Relaxed point defects in Sc2CoGeSi (C2/m)

Each is one defect in a periodic cell, named by the atoms that it adds and removes. Nearby atoms may have rearranged, and its site needn't be the most stable one. Unless it was free, the lattice is the bulk crystal's, which may come from another functional.

One Sc vacancy (Co12Ge12Sc23Si12, net moment 0.2 μB), relaxed in r2SCAN:
59
Lattice="-0.3686 5.9606 -8.3778 0.7372 0 16.7555 9.1204 0 -16.7759" pbc="T T T"
Sc 7.819 3.967 -17.672
Ge 8.444 1.98 -15.697
Sc 7.678 0 -13.983
Sc 7.626 3.972 -13.979
Co 4.736 3.972 -13.612
Si 5.707 1.983 -13.146
Si 7.946 1.99 -11.99
Co 8.945 0 -11.583
Co 8.933 3.975 -11.547
Sc 6.05 3.966 -11.186
Ge 5.305 1.993 -9.453
Sc 8.187 1.993 -9.294
Sc 3.245 4.017 -9.289
Sc 5.852 0 -7.472
Sc 5.905 3.954 -7.473
Ge 8.708 0 -7.331
Ge 3.789 2 -7.323
Ge 8.812 3.981 -7.319
Sc 3.074 0 -5.586
Sc 7.995 1.989 -5.601
Sc 3.05 4 -5.619
Co 5.105 1.988 -5.234
Co 0.145 3.941 -5.138
Si 6.076 0 -4.767
Si 6.076 3.978 -4.769
Si 1.158 1.98 -4.747
Si 8.336 0 -3.627
Si 3.414 1.992 -3.625
Si 8.315 3.971 -3.612
Co 9.301 1.986 -3.17
Co 4.367 3.984 -3.175
Co 4.373 0 -3.134
Sc 6.419 1.995 -2.809
Sc 1.487 3.983 -2.802
Ge 5.75 0 -1.062
Ge 0.763 2.001 -1.056
Ge 5.674 3.968 -1.075
Sc 8.66 0 -0.907
Sc 3.614 1.943 -0.911
Sc 6.273 2.007 0.905
Sc 1.297 4.01 0.927
Ge 4.271 0 1.047
Ge 4.158 3.961 1.054
Sc 3.418 1.961 2.759
Co 5.482 0 3.156
Co 0.514 2.02 3.24
Si 1.449 0 3.485
Si 1.527 3.98 3.631
Si 3.758 0 4.721
Si 3.782 3.968 4.753
Co 4.736 1.977 5.203
Sc 6.783 0 5.579
Sc 1.856 1.977 5.576
Ge 1.12 0 7.302
Ge 1.132 3.96 7.322
Sc 3.985 0 7.425
Sc 1.665 1.951 9.305
Co 0.912 0 11.536
Sc 2.243 0 13.963

One Co vacancy (Co11Ge12Sc24Si12, net moment 0.6 μB), relaxed in r2SCAN:
59
Lattice="-0.3686 5.9606 -8.3778 0.7372 0 16.7555 9.1204 0 -16.7759" pbc="T T T"
Sc 7.803 3.929 -17.669
Ge 8.349 1.984 -15.714
Sc 7.63 3.964 -13.972
Sc 7.672 0 -13.948
Co 4.729 3.969 -13.606
Si 5.724 1.976 -13.161
Si 7.986 1.931 -12.021
Co 8.941 3.94 -11.56
Sc 6.038 3.976 -11.201
Ge 5.309 1.986 -9.455
Sc 8.171 2.032 -9.291
Sc 3.243 3.973 -9.3
Sc 5.886 0 -7.509
Sc 5.866 3.981 -7.48
Ge 8.721 0 -7.329
Ge 3.805 1.987 -7.327
Ge 8.718 3.977 -7.336
Sc 3.084 0 -5.591
Sc 7.998 1.997 -5.594
Sc 3.067 3.979 -5.599
Co 5.098 1.992 -5.228
Co 0.185 3.959 -5.245
Si 6.078 0 -4.795
Si 1.154 1.984 -4.77
Si 6.093 3.985 -4.783
Si 8.34 0 -3.629
Si 3.402 1.993 -3.62
Si 8.355 4.029 -3.644
Co 4.384 0 -3.171
Co 9.309 2.021 -3.182
Co 4.382 3.986 -3.183
Sc 6.407 1.985 -2.823
Sc 1.461 3.995 -2.803
Ge 5.688 0 -1.077
Ge 0.773 1.987 -1.074
Ge 5.678 3.975 -1.077
Sc 8.554 0 -0.935
Sc 3.611 1.988 -0.922
Sc 1.304 0 0.907
Sc 6.235 1.98 0.898
Sc 1.309 3.961 0.913
Ge 4.17 0 1.048
Ge 4.174 3.973 1.051
Sc 3.435 1.982 2.779
Co 0.553 2.002 3.133
Co 5.449 0 3.153
Si 1.466 0 3.576
Si 1.523 3.977 3.607
Si 3.739 0 4.763
Si 3.77 3.967 4.758
Co 4.75 1.975 5.194
Sc 6.769 0 5.571
Sc 1.83 1.966 5.575
Ge 1.141 3.974 7.304
Ge 1.161 0 7.388
Sc 3.976 0 7.466
Sc 1.678 1.999 9.291
Co 0.908 0 11.556
Sc 2.233 0 13.956

One Ge vacancy (Co12Ge11Sc24Si12, net moment 2 μB), relaxed in r2SCAN:
59
Lattice="-0.3686 5.9606 -8.3778 0.7372 0 16.7555 9.1204 0 -16.7759" pbc="T T T"
Sc 7.811 3.955 -17.695
Ge 8.331 1.977 -15.71
Sc 7.619 3.968 -13.988
Co 4.731 3.975 -13.601
Si 5.706 1.999 -13.155
Si 7.975 1.987 -12.017
Co 8.949 0 -11.555
Co 8.943 3.973 -11.573
Sc 6.065 0 -11.153
Sc 6.053 4 -11.174
Ge 5.329 2.001 -9.442
Sc 8.179 2.006 -9.317
Sc 3.254 3.977 -9.346
Sc 5.866 0 -7.484
Sc 5.837 4.069 -7.487
Ge 8.735 0 -7.339
Ge 3.806 2.04 -7.319
Ge 8.7 3.984 -7.332
Sc 3.066 0 -5.624
Sc 7.988 1.993 -5.61
Sc 3.118 4.051 -5.574
Co 5.1 1.986 -5.223
Co 0.188 3.984 -5.227
Si 6.082 0 -4.791
Si 1.16 1.997 -4.779
Si 6.075 3.962 -4.777
Si 8.347 0 -3.661
Si 3.397 1.986 -3.647
Si 8.343 3.974 -3.639
Co 4.365 0 -3.206
Co 9.312 1.987 -3.195
Co 4.376 3.957 -3.152
Sc 6.421 1.96 -2.796
Sc 1.492 3.963 -2.787
Ge 0.753 1.965 -1.074
Ge 5.697 3.96 -1.064
Ge 5.613 0 -1.046
Sc 8.527 0 -0.96
Sc 3.623 1.984 -0.968
Sc 1.252 0 0.939
Sc 6.205 1.892 0.891
Sc 1.31 3.935 0.907
Ge 4.174 3.92 1.059
Sc 8.328 0 2.79
Sc 3.487 1.909 2.804
Co 0.557 1.977 3.151
Co 5.505 0 3.29
Si 1.536 0 3.629
Si 1.528 3.963 3.599
Si 3.766 3.974 4.731
Si 3.777 0 4.796
Co 4.745 2.004 5.226
Sc 1.861 1.997 5.591
Ge 1.126 0 7.32
Ge 1.122 3.996 7.304
Sc 3.991 0 7.485
Sc 1.679 2.026 9.285
Co 0.925 0 11.52
Sc 2.238 0 13.939

One Si vacancy (Co12Ge12Sc24Si11, net moment 1.7 μB), relaxed in r2SCAN:
59
Lattice="-0.3686 5.9606 -8.3778 0.7372 0 16.7555 9.1204 0 -16.7759" pbc="T T T"
Sc 7.822 3.996 -17.705
Ge 8.327 1.971 -15.754
Sc 7.616 0 -13.957
Sc 7.64 3.956 -13.981
Co 4.742 3.971 -13.605
Si 5.723 1.984 -13.158
Si 8.028 1.977 -12.047
Co 8.951 3.981 -11.56
Co 8.803 0 -11.359
Sc 6.055 3.978 -11.187
Ge 5.314 1.99 -9.454
Sc 8.191 1.965 -9.327
Sc 3.244 3.968 -9.289
Sc 5.874 0 -7.468
Sc 5.87 3.967 -7.485
Ge 8.695 3.99 -7.376
Ge 8.766 0 -7.311
Ge 3.806 1.972 -7.33
Sc 3.075 0 -5.58
Sc 8.008 2.004 -5.604
Sc 3.109 3.94 -5.592
Co 0.196 3.94 -5.323
Co 5.111 1.99 -5.227
Si 6.085 0 -4.77
Si 1.163 1.994 -4.752
Si 6.091 3.977 -4.78
Si 8.397 3.984 -3.669
Si 8.332 0 -3.638
Si 3.407 1.997 -3.609
Co 4.37 0 -3.154
Co 9.32 1.98 -3.183
Co 4.401 3.973 -3.174
Sc 1.427 4.045 -2.873
Sc 6.424 1.982 -2.809
Ge 5.688 0 -1.075
Ge 0.765 1.998 -1.074
Ge 5.682 3.971 -1.076
Sc 8.561 0 -0.944
Sc 3.613 1.993 -0.911
Sc 6.239 1.993 0.893
Sc 1.303 3.919 0.938
Ge 4.174 3.988 1.048
Ge 4.187 0 1.065
Sc 1.283 0 1.159
Sc 3.477 2.021 2.785
Co 0.565 2.021 3.055
Co 5.447 0 3.155
Si 1.532 3.966 3.626
Si 3.813 0 4.768
Si 3.775 3.964 4.769
Co 4.77 1.988 5.204
Sc 1.796 1.915 5.505
Sc 6.804 0 5.581
Ge 1.134 3.962 7.304
Ge 1.158 0 7.362
Sc 3.98 0 7.433
Sc 1.672 2.042 9.316
Co 0.929 0 11.563
Sc 2.237 0 13.961
